Relaxed surfaces of InMo3O6 (P-62m)

Miller indices refer to the conventional cell with roughly a = 5.0 Å, c = 6.9 Å. A slab's termination, or an adsorbate's site, needn't be the most stable one. Unless it was free, the lattice is the bulk crystal's, which may come from another functional.

A (0001) slab (4 In, 12 Mo and 24 O atoms), relaxed in r2SCAN:
40
Lattice="4.9277 0 0 0 8.5349 0 0 0 28.7362" pbc="T T F"
In 0.016 0 7.726
O 3.313 0 9.608
O 0.8 1.389 9.606
O 3.287 2.841 9.635
O 0.822 4.267 9.629
O 3.287 5.694 9.635
O 0.8 7.146 9.606
Mo 1.643 2.853 10.823
Mo 4.108 4.267 10.827
Mo 1.643 5.682 10.823
Mo 1.653 0 10.853
Mo 4.094 1.436 10.857
Mo 4.094 7.099 10.857
O 0.824 4.267 12.048
O 3.294 0 12.074
O 0.822 1.43 12.055
O 3.272 2.866 12.061
O 3.272 5.669 12.061
O 0.822 7.105 12.055
In 2.467 4.267 14.346
In 0.003 0 14.39
O 3.288 0 16.688
O 0.808 1.401 16.675
O 3.286 2.837 16.681
O 0.83 4.267 16.662
O 3.286 5.698 16.681
O 0.808 7.134 16.675
Mo 1.644 0 17.909
Mo 4.107 1.415 17.913
Mo 1.631 2.832 17.879
Mo 4.117 4.267 17.883
Mo 1.631 5.703 17.879
Mo 4.107 7.12 17.913
O 3.286 0 19.107
O 0.823 1.427 19.102
O 3.264 2.878 19.13
O 0.849 4.267 19.128
O 3.264 5.657 19.13
O 0.823 7.108 19.102
In 2.48 4.267 21.01

A (0001) slab (2 In, 6 Mo and 12 O atoms), relaxed in r2SCAN with the first 7 atoms held:
20
Lattice="4.9277 0 0 -2.4638 4.2675 0 0 0 26.4149" pbc="T T F"
Mo 1.644 0 10.829
Mo -0.822 1.424 10.829
Mo 1.642 2.844 10.829
O 3.291 0 12.047
O 0.818 1.418 12.047
O -1.645 2.85 12.047
In 0 0 14.368
In 0 0 7.648
O 3.317 0 9.563
O 0.805 1.395 9.563
O -1.658 2.872 9.563
O 3.293 0 16.635
O 0.818 1.416 16.635
O -1.646 2.851 16.635
Mo 1.644 0 17.863
Mo -0.822 1.424 17.863
Mo 1.642 2.843 17.863
O 3.286 0 19.052
O 0.821 1.422 19.052
O -1.643 2.845 19.052
